Relaxed point defects in SrGa2SeS3 (Fddd)

Each is one defect in a periodic cell, named by the atoms that it adds and removes. Nearby atoms may have rearranged, and its site needn't be the most stable one. Unless it was free, the lattice is the bulk crystal's, which may come from another functional.

Se in place of one Sr atom (Ga16S24Se9Sr7, charge -1, atomic moments summing to 0.7 μB), relaxed in r2SCAN:
56
Lattice="0 -10.4032 -6.1901 0 10.4032 -6.1901 10.6439 0 -6.1901" pbc="T T T"
Ga 10.554 -0.169 -16.868
S 7.232 -0.152 -15.596
S 10.54 1.669 -15.588
Ga 10.623 -6.289 -14.427
Ga 4.477 1.504 -14.052
Sr 7.966 -2.537 -13.966
Ga 10.604 1.141 -13.417
Se 1.784 0.018 -12.358
Se 2.742 2.371 -12.373
Se 7.113 5.177 -12.379
S 10.464 -6.798 -12.255
S 7.049 -5.233 -12.294
S 10.631 -3.226 -12.316
S 5.331 -2.024 -12.296
S 8.941 -0.01 -12.308
S 5.773 1.409 -12.247
Ga 5.309 -4.099 -11.33
Ga 5.313 -0.315 -10.805
Sr 8.118 2.621 -10.752
Sr 7.823 -7.903 -10.678
Ga 5.338 5.356 -10.705
S 5.486 3.53 -9.392
S 1.721 -5.193 -9.271
Se 8.85 -5.202 -9.257
S 0.051 -1.966 -9.33
Se 3.498 0.018 -9.292
Se 1.834 5.143 -9.32
S 8.94 5.261 -9.323
S 5.313 7.153 -9.333
S 5.183 -7.197 -9.18
Se 7.131 -0.027 -9.213
S 5.276 -3.594 -9.117
Ga 5.305 -5.437 -7.78
Ga 10.619 0.271 -7.833
Sr 2.759 7.737 -7.799
Sr 2.616 -2.586 -7.73
Sr 7.967 -2.613 -7.686
Ga 5.26 0.221 -7.663
Ga 0.063 4.952 -7.712
Ga 5.38 4.038 -7.222
S 5.234 -1.624 -6.28
S 0.074 6.834 -6.35
Se 3.513 -5.349 -6.152
S 1.711 0.014 -6.224
Se 8.867 0.013 -6.21
S 5.284 1.959 -6.21
S 0.022 3.236 -6.235
S 3.619 5.167 -6.22
Ga 0.029 -1.142 -5.148
Ga 0.027 -4.975 -4.681
Sr 2.64 2.609 -4.731
Ga 5.446 -1.089 -4.059
Ga 0.035 6.366 -4.148
S 3.584 -0.017 -3.077
S 0.075 2.018 -3.047
S 0.06 -1.609 -2.938

Se in place of one Sr atom (Ga16S24Se9Sr7, charge -3, atomic moments summing to 0.6 μB), loosely relaxed in r2SCAN:
56
Lattice="0 -10.4032 -6.1901 0 10.4032 -6.1901 10.6439 0 -6.1901" pbc="T T T"
Ga 10.581 -0.254 -16.91
S 7.311 -0.198 -15.631
S 10.558 1.588 -15.583
Ga 4.462 1.602 -13.999
Sr 7.972 -2.553 -13.941
Ga 10.639 1.089 -13.408
S 5.95 1.355 -12.365
Se 7.135 5.216 -12.357
S 7.008 -5.2 -12.287
S 5.313 -2.001 -12.286
Se 1.759 -0.22 -12.331
S 8.994 -0.071 -12.285
S 10.215 -6.793 -12.227
Ga 5.284 -4.066 -11.323
Ga 10.631 -5.026 -10.871
Ga 5.338 -0.212 -10.861
Sr 8.065 2.627 -10.779
Sr 7.834 -7.929 -10.674
Ga 5.346 5.443 -10.702
S 5.446 3.584 -9.398
S 0.018 -2.015 -9.302
Se 3.522 0.098 -9.322
Se 1.808 5.106 -9.321
S 8.943 5.203 -9.293
S 5.35 7.192 -9.287
S 5.322 -7.132 -9.17
S 1.694 -5.208 -9.231
Se 8.828 -5.223 -9.219
Se 7.141 -0.003 -9.218
S 10.566 1.931 -9.242
S 5.288 -3.541 -9.12
Ga 0.011 -6.406 -8.194
Sr 2.737 7.732 -7.783
Ga 5.295 -5.376 -7.75
Sr 7.973 -2.599 -7.693
Sr 2.646 -2.524 -7.748
Ga 5.275 0.262 -7.673
Ga 0.054 4.903 -7.693
Ga 5.341 4.063 -7.214
Se 2.567 -7.818 -6.896
S 5.272 -1.579 -6.294
S 0.047 6.771 -6.331
S 1.76 0 -6.179
Se 8.845 -0.008 -6.21
S 5.258 1.989 -6.201
S 0.047 3.182 -6.219
S 3.583 5.167 -6.168
Se 3.554 -5.026 -6.123
S 0.012 -3.266 -6.123
Ga 0.075 -1.191 -5.14
Sr 2.636 2.59 -4.453
Ga 5.476 -1.069 -4.053
Ga 0.008 6.321 -4.121
S 3.669 -0.023 -3.068
S 0.064 -1.662 -2.938
Ga 0.026 0.203 -1.582

Se in place of one Sr atom (Ga16S24Se9Sr7, charge -5, atomic moments summing to 0.6 μB), loosely relaxed in r2SCAN:
56
Lattice="0 -10.4032 -6.1901 0 10.4032 -6.1901 10.6439 0 -6.1901" pbc="T T T"
Ga 10.629 -0.267 -16.905
S 10.55 1.592 -15.566
S 10.584 -1.976 -15.451
S 7.126 -0.131 -15.534
Ga 5.424 1.153 -14.506
Sr 7.988 -2.665 -13.902
Ga 10.605 4.916 -13.793
Ga 10.624 1.137 -13.376
S 10.573 6.799 -12.468
Se 6.865 5.092 -12.45
S 10.256 -6.639 -12.263
S 6.98 -5.177 -12.324
S 10.572 -3.207 -12.257
S 5.305 -1.991 -12.342
Se 1.791 -0.162 -12.283
S 8.968 -0.021 -12.275
S 5.763 1.491 -12.294
Ga 5.265 -4.056 -11.293
Sr 7.979 -7.878 -10.856
Ga 5.337 -0.234 -10.908
Sr 8.046 2.763 -10.698
Ga 5.236 5.485 -10.734
Ga 10.412 6.304 -10.237
S 5.633 -7.267 -9.363
S 1.617 -5.101 -9.353
S 5.333 3.599 -9.415
S 8.648 5.373 -9.365
Se 7.158 -0.038 -9.269
Se 3.537 0.101 -9.335
Se 8.822 -5.233 -9.249
Se 1.764 5.074 -9.153
S 5.406 7.172 -9.216
S 5.205 -3.628 -9.135
S 10.599 1.972 -9.128
Ga 0.932 -6.718 -7.86
Sr 2.621 -2.538 -7.818
Sr 2.695 7.723 -7.764
Ga 4.682 -5.685 -7.66
Sr 7.842 -2.745 -7.692
Ga 5.311 0.266 -7.729
Se 2.98 -7.649 -7.364
Ga 5.317 4.079 -7.243
S 5.314 -1.587 -6.357
S 5.32 1.974 -6.265
Se 8.839 -0.068 -6.19
S 1.748 0.026 -6.171
S 3.576 5.163 -6.17
S 0.008 3.185 -6.134
Se 3.22 -4.469 -5.674
Ga 0.055 -1.147 -5.117
Ga 0.072 -4.974 -4.614
Sr 2.805 2.592 -4.371
Ga 5.374 -1.231 -4.122
S 3.697 -0.085 -3.083
S 0.056 -1.641 -2.916
Ga 0.061 0.202 -1.54

Se in place of one Ga atom (Ga15S24Se9Sr8, charge +3), relaxed in r2SCAN:
56
Lattice="0 -10.4032 -6.1901 0 10.4032 -6.1901 10.6439 0 -6.1901" pbc="T T T"
Se 10.476 -0.322 -16.858
S 7.086 0.008 -15.544
Ga 5.394 1.149 -14.454
Sr 7.949 -2.609 -13.901
S 7.001 -5.18 -12.392
S 10.625 -3.219 -12.402
S 5.333 -2.064 -12.356
Se 7.158 5.166 -12.39
Se 1.648 -0.038 -12.302
S 8.93 -0.019 -12.305
S 10.614 -6.852 -12.223
S 5.381 1.594 -12.208
Ga 5.267 -4.155 -11.293
Ga 4.899 -0.305 -11.171
Sr 7.807 -7.727 -10.909
Ga 10.624 -4.952 -10.942
Sr 2.729 2.694 -10.822
Sr 8.118 2.659 -10.813
Ga 5.374 5.46 -10.777
S 0.032 1.502 -9.401
S 5.386 3.585 -9.446
S 1.747 -5.16 -9.257
Se 8.839 -5.241 -9.322
S 0.126 -1.977 -9.273
Se 3.565 0.001 -9.268
Se 1.795 5.217 -9.344
S 8.964 5.234 -9.269
S 5.383 7.174 -9.319
S 5.304 -7.181 -9.22
S 5.289 -3.593 -9.12
Se 7.318 0.245 -8.832
Ga 0.04 -6.309 -8.209
Ga 5.336 -5.467 -7.771
Sr 7.939 -2.706 -7.791
Sr 2.753 7.707 -7.797
Ga 0.007 4.965 -7.743
Sr 2.714 -2.637 -7.627
Ga 5.256 0.296 -7.555
Ga 5.282 4.099 -7.262
Ga 0.02 1.076 -7.091
Se 8.53 0.21 -6.788
S 0.023 6.835 -6.354
S 5.287 -1.599 -6.301
S 0.063 3.219 -6.315
Se 3.55 -5.199 -6.164
S 1.767 -0.022 -6.157
S 5.202 2.043 -6.192
S 3.556 5.192 -6.2
Ga 0.034 -1.184 -5.157
Sr 2.694 2.631 -4.619
Ga 0.036 6.188 -4.22
Ga 5.315 -1.148 -4.085
S 0.133 2.044 -3.105
S 0.072 -1.664 -2.957
S 3.622 0.001 -2.958
Ga 0.009 0.265 -1.787

Se in place of one Ga atom (Ga15S24Se9Sr8, charge +1), relaxed in r2SCAN:
56
Lattice="0 -10.4032 -6.1901 0 10.4032 -6.1901 10.6439 0 -6.1901" pbc="T T T"
Se 10.635 -0.363 -16.999
S 10.602 1.495 -15.659
S 7.054 0.009 -15.498
S 10.597 -2.07 -15.325
Ga 5.339 1.125 -14.429
Sr 7.918 -2.629 -13.874
Ga 10.642 1.051 -13.377
Se 1.9 0.149 -12.569
S 7.018 -5.203 -12.362
Se 7.14 5.194 -12.392
S 10.601 -3.237 -12.328
S 5.335 -1.999 -12.312
S 8.917 -0.026 -12.349
S 10.607 -6.837 -12.212
S 5.378 1.595 -12.22
Ga 5.297 -4.085 -11.318
Sr 7.831 -7.761 -10.854
Ga 10.627 -4.963 -10.889
Ga 5.331 -0.271 -10.878
Sr 2.737 2.637 -10.841
Sr 8.051 2.612 -10.839
Ga 5.354 5.478 -10.776
Ga 10.642 6.293 -10.297
S 5.374 3.607 -9.439
S 1.724 -5.2 -9.256
Se 8.841 -5.224 -9.266
Se 3.497 -0.019 -9.308
Se 7.12 0.031 -9.251
Se 1.804 5.214 -9.301
S 8.919 5.195 -9.269
S 5.361 7.206 -9.335
S 5.271 -7.194 -9.221
S 5.284 -3.602 -9.117
Ga 0.001 -6.325 -8.217
Ga 5.315 -5.471 -7.775
Sr 7.957 -2.61 -7.76
Sr 2.758 7.789 -7.751
Sr 2.645 -2.622 -7.689
Ga 5.282 0.276 -7.686
Ga 0.019 4.974 -7.69
Ga 5.302 4.085 -7.239
Se 8.767 0.163 -6.4
S 5.3 -1.592 -6.347
S 0.041 3.181 -6.327
S 0.038 6.835 -6.299
Se 3.528 -5.184 -6.159
S 1.727 -0.028 -6.179
S 5.25 2 -6.244
S 3.584 5.206 -6.197
Ga 0.002 -1.17 -5.142
Sr 2.668 2.619 -4.645
Ga 5.33 -1.12 -4.143
S 3.609 0.004 -3.076
S 0.042 2.038 -3.112
S 0.037 -1.628 -2.939
Ga 0.022 0.298 -1.724

Se in place of one Ga atom (Ga15S24Se9Sr8, charge +2, atomic moments summing to 0.7 μB), loosely relaxed in r2SCAN:
56
Lattice="0 -10.4032 -6.1901 0 10.4032 -6.1901 10.6439 0 -6.1901" pbc="T T T"
S 10.599 1.526 -15.612
S 7.069 0.001 -15.521
S 10.588 -2.041 -15.352
Ga 5.365 1.142 -14.471
Sr 7.926 -2.627 -13.892
Se 1.907 0.135 -12.567
S 6.998 -5.2 -12.366
S 10.597 -3.242 -12.372
Se 7.14 5.163 -12.384
S 5.338 -2.062 -12.346
S 8.92 -0.018 -12.322
S 10.6 -6.849 -12.226
S 5.395 1.602 -12.224
Ga 5.265 -4.154 -11.287
Ga 4.881 -0.287 -11.183
Sr 7.842 -7.78 -10.884
Ga 10.619 -4.966 -10.916
Sr 8.102 2.639 -10.813
Sr 2.686 2.68 -10.825
Ga 5.354 5.454 -10.77
Se 0.045 -0.342 -10.679
Ga 10.642 6.277 -10.335
S 5.369 3.579 -9.439
Se 8.841 -5.255 -9.292
S 1.728 -5.171 -9.264
Se 3.583 0.008 -9.258
Se 1.79 5.222 -9.32
S 8.932 5.206 -9.264
S 5.366 7.173 -9.321
S 5.29 -7.175 -9.223
S 5.278 -3.591 -9.114
Se 7.382 0.248 -8.777
Ga 0.022 -6.319 -8.223
Ga 5.315 -5.465 -7.766
Sr 7.965 -2.699 -7.771
Sr 2.743 7.758 -7.794
Sr 2.642 -2.641 -7.667
Ga 0.013 4.974 -7.703
Ga 5.308 0.285 -7.56
Ga 5.286 4.084 -7.247
Ga 0.001 1.086 -7.141
Se 8.666 0.148 -6.682
S 5.29 -1.623 -6.322
S 0.046 3.214 -6.301
S 0.03 6.847 -6.321
Se 3.528 -5.192 -6.157
S 1.745 -0.022 -6.193
S 5.204 2.029 -6.181
S 3.557 5.196 -6.204
Ga 0.019 -1.179 -5.174
Sr 2.666 2.638 -4.632
Ga 5.33 -1.154 -4.114
S 3.624 0.003 -3.056
S 0.092 2.046 -3.132
S 0.064 -1.654 -2.977
Ga 0.094 0.276 -1.785

Sr in place of one S atom (Ga16S23Se8Sr9, charge +2), relaxed in r2SCAN:
56
Lattice="0 -10.4032 -6.1901 0 10.4032 -6.1901 10.6439 0 -6.1901" pbc="T T T"
Ga 10.577 -0.204 -17.001
S 10.539 -1.985 -15.616
S 10.602 1.588 -15.572
S 7.069 0.072 -15.485
Ga 10.581 -6.305 -14.462
Ga 5.326 1.177 -14.42
Sr 7.979 -2.55 -13.929
Ga 10.62 4.924 -13.908
Ga 10.601 1.044 -13.359
S 10.617 6.81 -12.595
S 7.077 -5.176 -12.433
Se 1.768 0.078 -12.379
S 8.664 0.058 -12.427
Se 7.143 5.264 -12.409
S 10.608 -6.721 -12.25
S 5.389 -1.956 -12.307
S 5.291 1.653 -12.229
Ga 10.637 -0.762 -11.587
Ga 5.402 -4.065 -11.354
Ga 10.598 -4.841 -10.952
Sr 7.916 -7.765 -10.876
Ga 5.326 -0.207 -10.881
Sr 8.03 2.632 -10.873
Sr 2.621 2.674 -10.842
Ga 5.369 5.496 -10.795
Ga 10.52 6.324 -10.402
S 5.325 3.64 -9.471
S 1.632 -5.217 -9.404
S 5.23 7.272 -9.374
Se 8.839 -5.17 -9.329
Se 3.456 0.058 -9.318
Se 7.085 0.077 -9.251
S 8.853 5.229 -9.298
Se 1.798 5.324 -9.314
S 5.275 -7.161 -9.24
S 5.356 -3.569 -9.159
Sr 2.594 -2.711 -8.281
Ga 5.354 -5.427 -7.81
Sr 8.009 -2.544 -7.83
Ga 5.245 0.342 -7.716
Ga 5.332 4.107 -7.266
Sr 2.723 7.804 -7.292
S 5.079 -1.526 -6.344
Se 8.816 0.043 -6.266
S 0.093 3.186 -6.28
Se 3.517 -5.099 -6.224
S 0.152 -3.056 -6.202
S 5.23 2.04 -6.249
S 3.641 5.216 -6.149
Sr 2.615 -2.466 -4.635
Sr 2.658 2.697 -4.619
Ga 5.424 -1.007 -4.162
S 0.101 -1.472 -3.142
S 3.597 0.014 -3.119
S 0.017 2.034 -3.081
Ga 0.013 0.299 -1.653

Sr in place of one S atom (Ga16S23Se8Sr9, charge +4), loosely relaxed in r2SCAN:
56
Lattice="0 -10.4032 -6.1901 0 10.4032 -6.1901 10.6439 0 -6.1901" pbc="T T T"
Ga 10.528 0.419 -17.208
S 10.562 1.785 -15.462
S 7.092 0.024 -15.4
Ga 5.329 1.128 -14.372
Ga 10.537 -6.378 -14.329
Ga 10.64 5.078 -13.981
Sr 7.812 -2.587 -13.833
Ga 10.548 1.143 -13.279
S 7.048 -5.22 -12.409
S 10.533 -3.135 -12.403
Se 1.764 0.006 -12.372
Se 7.122 5.164 -12.41
S 5.126 -2.038 -12.271
S 8.819 0.039 -12.32
S 5.274 1.579 -12.166
S 10.564 -6.836 -12.147
Ga 5.403 -4.167 -11.304
Ga 10.513 -1.112 -11.282
Ga 10.556 -4.88 -10.941
Sr 2.555 -2.793 -10.765
Ga 5.265 -0.276 -10.845
Sr 7.901 2.568 -10.765
Ga 10.502 5.315 -10.774
Ga 5.362 5.451 -10.786
Sr 7.766 -7.714 -10.745
Sr 2.72 2.619 -10.74
S 5.309 3.597 -9.43
Se 1.767 5.272 -9.386
S 5.41 7.199 -9.36
S 1.599 -5.201 -9.262
Se 8.787 -5.088 -9.297
Se 7.038 -0.022 -9.251
S 8.838 5.119 -9.271
S 5.244 -7.205 -9.187
Se 3.388 -0.118 -9.221
S 5.151 -3.618 -9.123
S 10.592 -1.64 -9.095
Sr 2.774 7.85 -8.181
Ga 10.592 0.267 -7.878
Ga 5.273 -5.49 -7.756
Sr 7.91 -2.594 -7.684
Ga 5.261 0.273 -7.649
Ga 5.291 4.062 -7.249
Sr 2.728 -2.508 -7.095
S 5.383 -1.564 -6.28
Se 8.734 0.174 -6.266
S 5.2 2.012 -6.232
S 0.004 3.42 -6.201
S 3.58 5.253 -6.197
S 0.039 6.852 -6.221
Se 3.501 -5.254 -6.136
S 1.614 0.086 -6.053
Sr 2.696 2.619 -4.572
Ga 5.41 -1.078 -4.088
S 3.639 0.03 -3.111
S 0.027 2.016 -3.064

Sr in place of one S atom (Ga16S23Se8Sr9, charge -2), loosely relaxed in r2SCAN:
56
Lattice="0 -10.4032 -6.1901 0 10.4032 -6.1901 10.6439 0 -6.1901" pbc="T T T"
Ga 10.249 -3.474 -16.135
S 7.104 -0.107 -15.443
Ga 10.545 -6.203 -14.507
Sr 9.987 -0.464 -14.469
Ga 5.332 1.038 -14.429
Ga 10.596 5.099 -13.759
Sr 7.744 -3.024 -13.695
Se 2.078 0.298 -12.792
S 10.576 3.23 -12.54
S 10.608 -3.209 -12.365
Se 7.144 5.128 -12.375
S 10.641 6.943 -12.436
S 10.601 -6.751 -12.307
S 5.196 -2.132 -12.276
S 6.883 -5.388 -12.227
S 5.417 1.495 -12.221
S 8.533 -0.382 -12.058
Ga 5.162 -4.206 -11.255
Ga 10.521 -1.095 -11.325
Ga 0.598 -0.556 -10.984
Ga 10.611 -4.946 -10.908
Ga 5.38 -0.371 -10.864
Sr 8.127 2.492 -10.894
Sr 8.058 -7.866 -10.845
Sr 2.696 2.592 -10.84
Ga 5.362 5.359 -10.748
S 0.152 1.786 -9.661
S 5.328 3.491 -9.415
Se 8.818 -5.155 -9.278
S 1.525 -4.951 -9.286
Se 3.518 -0.149 -9.306
Se 1.756 5.262 -9.29
S 5.309 7.105 -9.323
S 5.286 -7.281 -9.218
Se 7.089 -0.019 -9.204
S 8.659 5.031 -9.211
S 5.254 -3.682 -9.079
Ga 5.34 -5.558 -7.765
Ga 1.652 2.231 -7.776
Sr 8.11 -2.562 -7.672
Ga 5.277 0.199 -7.654
Sr 2.625 7.828 -7.735
Sr 2.679 -2.696 -7.613
Ga 5.193 3.917 -7.201
S 5.382 -1.714 -6.354
S 1.586 -0.108 -6.297
Se 3.546 -5.27 -6.154
Se 8.992 0.017 -6.196
S 5.261 1.876 -6.159
S 3.495 5.11 -6.205
Sr 2.53 2.596 -4.689
Ga 5.399 -1.24 -4.167
S 3.702 -0.08 -3.214
S 0.022 2.066 -3.105
S 0.063 -1.57 -2.948
Ga 0.036 0.349 -1.653

Sr in place of one S atom (Ga16S23Se8Sr9, charge -4), loosely relaxed in r2SCAN:
56
Lattice="0 -10.4032 -6.1901 0 10.4032 -6.1901 10.6439 0 -6.1901" pbc="T T T"
Ga 10.555 -3.484 -16.117
S 7.193 -0.191 -15.433
Ga 10.609 -6.204 -14.541
Sr 10.414 -0.569 -14.542
Ga 5.395 0.936 -14.405
Sr 7.879 -2.955 -13.743
Se 1.839 0.449 -12.955
S 5.389 -2.204 -12.378
S 10.614 7.009 -12.441
S 10.617 -6.73 -12.324
S 6.998 -5.357 -12.264
Se 7.195 5.076 -12.326
S 8.666 -0.328 -12.241
S 5.291 1.36 -12.202
Ga 10.58 -1.055 -11.357
Ga 5.258 -4.206 -11.283
Ga 0.155 -0.434 -11.288
Sr 7.983 2.339 -10.904
Sr 8.046 -7.843 -10.816
Ga 5.055 -0.573 -10.832
Sr 2.686 2.435 -10.8
Ga 5.406 5.318 -10.691
Se 2.808 -1.146 -10.16
S 0.098 1.883 -9.594
S 10.6 2.151 -9.497
S 5.366 3.453 -9.359
Se 8.872 -5.095 -9.293
S 8.812 5.183 -9.288
Se 1.819 5.327 -9.29
S 1.727 -5.095 -9.228
Se 6.703 -0.073 -9.246
S 5.358 7.027 -9.24
S 5.399 -7.346 -9.141
S 5.354 -3.773 -9.067
Ga 10.527 0.449 -8.067
Ga 1.698 2.286 -7.754
Ga 5.402 -5.626 -7.706
Sr 7.964 -2.468 -7.738
Ga 4.505 0.349 -7.691
Ga 0 5.158 -7.587
Sr 2.897 -2.69 -7.53
Sr 2.637 7.917 -7.512
Ga 5.27 3.865 -7.115
Se 8.695 0.322 -6.6
S 5.446 -1.747 -6.288
S 0.028 3.322 -6.325
S 0.081 -3.187 -6.196
S 1.722 -0.062 -6.199
S 3.557 5.119 -6.178
Se 3.599 -5.37 -6.102
S 5.341 1.932 -6.004
Ga 0.032 -4.923 -4.73
Sr 2.665 2.632 -4.62
Ga 5.468 -1.342 -4.143
S 3.766 -0.164 -3.173
S 0.004 -1.56 -2.992

Sr in place of one S atom (Ga16S23Se8Sr9, charge +3, atomic moments summing to 0.5 μB), loosely relaxed in r2SCAN:
56
Lattice="0 -10.4032 -6.1901 0 10.4032 -6.1901 10.6439 0 -6.1901" pbc="T T T"
Ga 10.556 -0.264 -16.883
S 10.569 1.664 -15.531
S 7.087 0.012 -15.395
Ga 5.336 1.148 -14.385
Ga 10.537 -6.346 -14.345
Ga 10.641 5.088 -13.993
Sr 7.825 -2.572 -13.846
Ga 10.557 1.167 -13.351
S 7.043 -5.217 -12.408
S 10.519 -3.08 -12.383
Se 1.786 -0.043 -12.37
Se 7.104 5.185 -12.407
S 5.143 -2.024 -12.271
S 8.828 0.086 -12.333
S 10.553 -6.764 -12.167
S 5.265 1.602 -12.18
Ga 5.394 -4.153 -11.309
Ga 10.514 -1.043 -11.266
Ga 10.549 -4.838 -10.942
Ga 5.277 -0.251 -10.852
Sr 7.881 -7.781 -10.775
Sr 2.511 -2.723 -10.788
Sr 2.601 2.574 -10.786
Sr 7.902 2.583 -10.767
Ga 10.5 5.335 -10.801
Ga 5.33 5.451 -10.787
S 5.267 3.595 -9.437
Se 1.768 5.286 -9.394
S 5.386 7.204 -9.361
S 1.596 -5.17 -9.284
Se 8.781 -5.096 -9.3
Se 7.055 -0.005 -9.258
S 8.834 5.144 -9.296
S 5.292 -7.19 -9.214
Se 3.418 -0.1 -9.217
S 5.142 -3.604 -9.128
S 10.587 -1.58 -9.09
Sr 2.743 7.913 -8.182
Ga 5.268 -5.48 -7.771
Ga 10.596 0.292 -7.758
Sr 7.925 -2.559 -7.681
Ga 5.287 0.284 -7.648
Ga 5.29 4.068 -7.252
Sr 2.693 -2.495 -7.128
S 5.361 -1.568 -6.294
S 0.034 6.864 -6.252
Se 3.484 -5.254 -6.156
Se 8.799 0.079 -6.167
S 5.228 2.019 -6.226
S 0.007 3.444 -6.203
S 3.578 5.26 -6.195
S 1.616 0.122 -6.067
Sr 2.695 2.635 -4.57
Ga 5.41 -1.077 -4.103
S 3.653 0.057 -3.141
S 0.021 2.022 -3.016

Sr in place of one S atom (Ga16S23Se8Sr9, charge +1, atomic moments summing to 0.6 μB), relaxed in r2SCAN:
56
Lattice="0 -10.4032 -6.1901 0 10.4032 -6.1901 10.6439 0 -6.1901" pbc="T T T"
Ga 10.559 -0.165 -17.021
S 10.52 1.694 -15.726
S 10.53 -1.958 -15.623
S 7.065 0.072 -15.467
Ga 10.578 -6.322 -14.475
Ga 5.317 1.18 -14.417
Ga 10.615 4.94 -13.904
Sr 8.054 -2.498 -13.843
S 10.592 6.816 -12.57
S 7.058 -5.165 -12.428
Se 1.776 0.089 -12.371
S 8.854 0.067 -12.414
Se 7.134 5.252 -12.415
S 10.593 -6.756 -12.274
S 5.369 -1.951 -12.316
S 5.299 1.659 -12.227
Ga 5.375 -4.056 -11.355
Ga 10.601 -4.868 -10.98
Sr 7.901 -7.759 -10.883
Ga 5.312 -0.205 -10.884
Sr 8.097 2.594 -10.944
Sr 2.588 2.675 -10.84
Ga 5.362 5.5 -10.794
Ga 10.508 6.327 -10.385
S 5.333 3.641 -9.475
S 1.63 -5.219 -9.405
S 5.227 7.266 -9.363
Se 8.838 -5.164 -9.342
Se 3.448 0.064 -9.315
Se 7.077 0.075 -9.264
S 8.846 5.221 -9.292
Se 1.793 5.312 -9.315
S 5.24 -7.159 -9.244
S 5.317 -3.562 -9.158
Sr 2.532 -2.688 -8.224
Ga 5.335 -5.424 -7.812
Sr 8.018 -2.546 -7.833
Ga 5.243 0.337 -7.715
Ga 0.174 1.01 -7.329
Ga 5.321 4.115 -7.273
Sr 2.663 7.807 -7.298
S 5.081 -1.525 -6.334
Se 8.788 0.048 -6.273
S 5.22 2.043 -6.255
S 0.09 3.195 -6.327
Se 3.506 -5.106 -6.217
S 0.146 -3.081 -6.175
S 3.625 5.215 -6.156
Ga 0.214 -0.648 -5.273
Sr 2.598 2.648 -4.67
Sr 2.568 -2.454 -4.611
Ga 5.419 -1.017 -4.146
S 3.595 0.015 -3.108
S 0.02 1.994 -3.078
S 0.072 -1.606 -2.964
Ga 0.008 0.242 -1.642

Sr in place of one S atom (Ga16S23Se8Sr9, charge -1, atomic moments summing to 0.6 μB), loosely relaxed in r2SCAN:
56
Lattice="0 -10.4032 -6.1901 0 10.4032 -6.1901 10.6439 0 -6.1901" pbc="T T T"
Ga 10.522 -3.501 -16.287
S 7.119 -0.128 -15.42
Ga 10.59 -6.139 -14.515
Ga 5.348 1.037 -14.41
Sr 10.015 -0.431 -14.342
Ga 10.598 5.047 -13.8
Sr 7.698 -2.964 -13.619
Se 1.978 0.155 -12.67
S 10.575 3.183 -12.582
S 10.604 -3.178 -12.386
Se 7.157 5.13 -12.378
S 10.585 -6.73 -12.337
S 5.162 -2.136 -12.26
S 6.889 -5.387 -12.242
S 5.394 1.486 -12.205
S 8.524 -0.37 -11.992
Ga 5.156 -4.218 -11.255
Ga 10.528 -1.092 -11.292
Ga 0.283 -0.48 -11.027
Ga 10.609 -4.935 -10.932
Sr 8.117 2.501 -10.902
Sr 2.711 2.562 -10.853
Sr 8.014 -7.857 -10.839
Ga 5.349 -0.381 -10.848
Ga 5.38 5.362 -10.745
S 0.131 1.707 -9.72
S 5.387 3.493 -9.413
Se 8.821 -5.167 -9.301
S 1.644 -4.971 -9.291
Se 3.472 -0.179 -9.301
Se 1.753 5.234 -9.319
S 8.827 5.307 -9.304
S 5.313 7.096 -9.305
S 5.305 -7.29 -9.213
Se 7.046 -0.008 -9.19
S 5.267 -3.69 -9.079
Ga 5.349 -5.564 -7.763
Ga 1.691 2.179 -7.787
Sr 2.643 7.785 -7.759
Sr 8.063 -2.586 -7.719
Sr 2.713 -2.698 -7.557
Ga 5.234 0.188 -7.642
Ga 5.197 3.914 -7.204
S 5.371 -1.708 -6.321
Se 8.907 0.056 -6.284
S 0.01 6.922 -6.297
S 1.61 -0.088 -6.249
S 5.234 1.874 -6.158
S 3.494 5.097 -6.213
Se 3.561 -5.29 -6.142
Sr 2.553 2.591 -4.667
Ga 5.386 -1.245 -4.129
S 3.695 -0.074 -3.16
S 0.01 2.115 -3.101
S 0.066 -1.569 -2.931
Ga 0.03 0.368 -1.683

Sr in place of one Se atom (Ga16S24Se7Sr9, charge +2), relaxed in r2SCAN:
56
Lattice="0 -10.4032 -6.1901 0 10.4032 -6.1901 10.6439 0 -6.1901" pbc="T T T"
S 10.631 1.614 -15.709
S 7.053 0.061 -15.457
Ga 5.308 1.178 -14.462
Ga 10.608 -6.303 -14.396
Sr 8.013 -2.499 -13.957
Ga 10.622 1.159 -13.488
S 7.116 -5.192 -12.465
Se 7.143 5.211 -12.452
S 5.181 -1.975 -12.361
S 8.891 0.073 -12.378
S 5.243 1.637 -12.256
S 10.59 -6.741 -12.201
S 10.503 -3.082 -12.201
Ga 5.475 -4.118 -11.395
Ga 10.574 -0.967 -11.202
Ga 0.084 -0.138 -11.082
Ga 10.583 -4.888 -10.858
Ga 5.343 -0.211 -10.927
Sr 2.602 2.59 -10.864
Sr 7.906 -7.779 -10.811
Sr 2.678 -2.725 -10.823
Sr 8.066 2.628 -10.843
Ga 5.379 5.478 -10.828
Ga 10.493 6.336 -10.328
S 0.089 -1.9 -9.505
S 5.352 3.61 -9.495
S 5.47 7.241 -9.419
S 5.261 -7.147 -9.272
Se 3.461 -0.049 -9.34
Se 7.101 0.034 -9.323
Se 1.806 5.18 -9.342
S 8.868 5.22 -9.265
Se 8.835 -5.174 -9.229
S 1.664 -5.082 -9.242
S 5.234 -3.57 -9.207
Sr 2.8 7.813 -8.253
Ga 5.297 -5.437 -7.816
Sr 7.988 -2.544 -7.749
Ga 5.306 0.295 -7.716
Ga 0.041 4.949 -7.696
Sr 2.492 -2.5 -7.275
Ga 5.359 4.085 -7.307
S 5.273 -1.566 -6.379
S 5.227 2.035 -6.288
S 0.041 3.233 -6.257
S 3.651 5.281 -6.257
S 0.155 6.832 -6.336
Se 3.525 -5.188 -6.181
Se 8.657 0.052 -6.194
S 1.66 0.097 -6.122
Sr 2.636 2.662 -4.639
Ga 5.387 -1.048 -4.187
S 3.617 0.049 -3.161
S 0.119 1.99 -2.873
S 0.064 -1.486 -2.808
Ga 0.082 0.312 -1.285
